Relaxed surfaces of LuAs3Zr2 (P63/mmc)

Miller indices refer to the conventional cell with roughly a = 3.9 Å, c = 19.5 Å. A slab's termination, or an adsorbate's site, needn't be the most stable one. Unless it was free, the lattice is the bulk crystal's, which may come from another functional.

A (10-10) slab (18 As, 6 Lu and 12 Zr atoms), relaxed in r2SCAN:
36
Lattice="3.8822 0 0 0 19.502 0 0 0 28.6885" pbc="T T F"
As 0 14.627 7.865
Zr 1.941 13.067 9.037
Zr 1.941 16.186 9.037
As 0 11.332 9.798
As 0 17.921 9.798
Lu 1.941 9.78 11.051
Lu 1.941 19.473 11.051
As 1.941 14.627 11.181
As 0 1.767 11.978
As 0 7.984 11.978
Zr 0 12.945 12.211
Zr 0 16.308 12.211
As 1.941 11.356 13.223
As 1.941 17.897 13.223
Zr 1.941 3.083 13.332
Zr 1.941 6.668 13.332
As 0 4.876 14.243
Lu 0 0 14.344
Lu 0 9.751 14.344
As 0 14.627 14.445
Zr 1.941 12.834 15.357
Zr 1.941 16.419 15.357
As 1.941 1.605 15.466
As 1.941 8.146 15.466
Zr 0 3.194 16.478
Zr 0 6.557 16.478
As 0 11.518 16.71
As 0 17.735 16.71
As 1.941 4.876 17.507
Lu 1.941 0.029 17.637
Lu 1.941 9.722 17.637
As 0 1.581 18.89
As 0 8.17 18.89
Zr 1.941 3.316 19.651
Zr 1.941 6.435 19.651
As 0 4.876 20.824

A (10-10) slab with H added as an adsorbate (36 As, 1 H, 12 Lu and 24 Zr atoms), relaxed in r2SCAN with the first 40 atoms held:
73
Lattice="7.7645 0 0 0 19.502 0 0 0 28.6885" pbc="T T F"
As 0 14.627 6.615
As 3.882 14.627 6.615
Zr 1.941 13.067 7.787
Zr 5.823 13.067 7.787
Zr 1.941 16.186 7.787
Zr 5.823 16.186 7.787
As 0 11.332 8.548
As 3.882 11.332 8.548
As 0 17.921 8.548
As 3.882 17.921 8.548
Lu 1.941 9.78 9.801
Lu 5.823 9.78 9.801
Lu 1.941 19.473 9.801
Lu 5.823 19.473 9.801
As 1.941 14.627 9.931
As 5.823 14.627 9.931
As 0 1.767 10.728
As 3.882 1.767 10.728
As 0 7.984 10.728
As 3.882 7.984 10.728
Zr 0 12.945 10.961
Zr 3.882 12.945 10.961
Zr 0 16.308 10.961
Zr 3.882 16.308 10.961
As 1.941 11.356 11.973
As 5.823 11.356 11.973
As 1.941 17.897 11.973
As 5.823 17.897 11.973
Zr 1.941 3.083 12.082
Zr 5.823 3.083 12.082
Zr 1.941 6.668 12.082
Zr 5.823 6.668 12.082
As 0 4.876 12.993
As 3.882 4.876 12.993
Lu 0 0 13.094
Lu 3.882 0 13.094
Lu 0 9.751 13.094
Lu 3.882 9.751 13.094
As 0 14.627 13.195
As 3.882 14.627 13.195
Zr 5.823 12.835 14.114
Zr 5.823 16.418 14.114
As 1.941 1.602 14.216
As 5.823 1.605 14.214
As 1.941 8.149 14.217
As 5.823 8.146 14.214
Zr 1.941 12.939 14.215
Zr 1.941 16.314 14.215
Zr 0.001 3.189 15.225
Zr 3.881 3.189 15.225
Zr 0.001 6.562 15.225
Zr 3.881 6.562 15.225
H 1.942 14.627 15.406
As 3.89 11.521 15.468
As 7.756 11.521 15.468
As 3.89 17.732 15.468
As 7.756 17.732 15.468
As 1.941 4.875 16.255
As 5.823 4.876 16.256
Lu 1.941 0.019 16.387
Lu 5.823 0.025 16.385
Lu 1.941 9.733 16.386
Lu 5.823 9.726 16.384
As 0.001 1.581 17.637
As 3.881 1.581 17.637
As 0.001 8.169 17.636
As 3.881 8.169 17.637
Zr 1.941 3.314 18.399
Zr 5.823 3.314 18.4
Zr 1.941 6.437 18.399
Zr 5.823 6.436 18.4
As 0 4.876 19.57
As 3.882 4.876 19.57

A (10-10) slab with H added as an adsorbate (36 As, 1 H, 12 Lu and 24 Zr atoms), relaxed in r2SCAN with the first 40 atoms held:
73
Lattice="7.7645 0 0 0 19.502 0 0 0 28.6885" pbc="T T F"
As 0 14.627 6.615
As 3.882 14.627 6.615
Zr 1.941 13.067 7.787
Zr 5.823 13.067 7.787
Zr 1.941 16.186 7.787
Zr 5.823 16.186 7.787
As 0 11.332 8.548
As 3.882 11.332 8.548
As 0 17.921 8.548
As 3.882 17.921 8.548
Lu 1.941 9.78 9.801
Lu 5.823 9.78 9.801
Lu 1.941 19.473 9.801
Lu 5.823 19.473 9.801
As 1.941 14.627 9.931
As 5.823 14.627 9.931
As 0 1.767 10.728
As 3.882 1.767 10.728
As 0 7.984 10.728
As 3.882 7.984 10.728
Zr 0 12.945 10.961
Zr 3.882 12.945 10.961
Zr 0 16.308 10.961
Zr 3.882 16.308 10.961
As 1.941 11.356 11.973
As 5.823 11.356 11.973
As 1.941 17.897 11.973
As 5.823 17.897 11.973
Zr 1.941 3.083 12.082
Zr 5.823 3.083 12.082
Zr 1.941 6.668 12.082
Zr 5.823 6.668 12.082
As 0 4.876 12.993
As 3.882 4.876 12.993
Lu 0 0 13.094
Lu 3.882 0 13.094
Lu 0 9.751 13.094
Lu 3.882 9.751 13.094
As 0 14.627 13.195
As 3.882 14.627 13.195
Zr 1.945 12.838 14.103
Zr 5.819 12.838 14.103
Zr 1.945 16.415 14.103
Zr 5.819 16.415 14.103
As 1.938 1.603 14.211
As 5.826 1.603 14.211
As 1.938 8.148 14.211
As 5.826 8.148 14.211
Zr 0 3.182 15.242
Zr 0 6.57 15.243
Zr 3.882 3.168 15.265
Zr 3.882 6.582 15.264
As 0 11.533 15.454
As 3.882 11.525 15.453
As 0 17.72 15.454
As 3.882 17.728 15.453
As 1.951 4.876 16.228
As 5.813 4.876 16.228
Lu 1.927 0.008 16.373
Lu 5.837 0.008 16.373
Lu 1.927 9.743 16.373
Lu 5.837 9.743 16.373
As 3.882 1.501 17.644
As 0 1.574 17.649
As 3.882 8.25 17.643
As 0 8.178 17.651
Zr 2.016 3.277 18.322
Zr 5.749 3.277 18.322
Zr 2.016 6.475 18.323
Zr 5.748 6.475 18.323
As 0 4.876 19.509
As 3.882 4.876 19.542
H 0 4.877 21.018
